Relaxed crystal structures

Gd3MgH8 (Pm-3m), relaxed in r2SCAN:
{"group": "Pm-3m", "cell": {"a": 5.162}, "sites": [["Gd", "3c", 0, 0.5, 0.5], ["Mg", "1a", 0, 0, 0], ["H", "8g", 0.2409, 0.2409, 0.2409]]}

GdNiH3 (Cmcm), relaxed in r2SCAN:
{"group": "Cmcm", "cell": {"a": 3.722, "b": 11.263, "c": 4.578}, "sites": [["Gd", "4c", 0, 0.1339, 0.25], ["Ni", "4c", 0, 0.4223, 0.25], ["H", "4c", 0, 0.928, 0.25], ["H", "8f", 0, 0.3184, 0.4918]]}

GdOsH4 (C2221), relaxed in r2SCAN:
{"group": "C222_1", "cell": {"a": 3.972, "b": 11.746, "c": 4.754}, "sites": [["Gd", "4b", 0, 0.1317, 0.25], ["Os", "4b", 0, 0.4068, 0.25], ["H", "4b", 0, 0.9006, 0.25], ["H", "8c", -0.0098, 0.3076, 0.502], ["H", "4a", 0.6672, 0, 0]]}

GdFe2H6 (F-43m), relaxed in r2SCAN:
{"group": "F-43m", "cell": {"a": 6.614}, "sites": [["Fe", "4a", 0, 0, 0], ["Gd", "4c", 0.25, 0.25, 0.25], ["Fe", "4d", 0.75, 0.75, 0.75], ["H", "24f", 0.2382, 0, 0]]}

GdFe2H6 (F-43m), relaxed in HSE06:
{"group": "F-43m", "cell": {"a": 6.636}, "sites": [["Fe", "4a", 0, 0, 0], ["Gd", "4c", 0.25, 0.25, 0.25], ["Fe", "4d", 0.75, 0.75, 0.75], ["H", "24f", 0.2383, 0, 0]]}

GdReH4 (Cmcm), relaxed in r2SCAN:
{"group": "Cmcm", "cell": {"a": 3.787, "b": 12.063, "c": 4.908}, "sites": [["Gd", "4c", 0, 0.1421, 0.25], ["Re", "4c", 0, 0.4128, 0.25], ["H", "8f", 0, 0.3106, 0.4935], ["H", "8e", 0.2607, 0, 0]]}

GdIrH6 (F-43m), relaxed in r2SCAN:
{"group": "F-43m", "cell": {"a": 6.919}, "sites": [["Ir", "4a", 0, 0, 0], ["Gd", "4c", 0.25, 0.25, 0.25], ["H", "24f", 0.2406, 0, 0]]}

GdIrH6 (F-43m), relaxed in HSE06:
{"group": "F-43m", "cell": {"a": 6.926}, "sites": [["Ir", "4a", 0, 0, 0], ["Gd", "4c", 0.25, 0.25, 0.25], ["H", "24f", 0.2403, 0, 0]]}
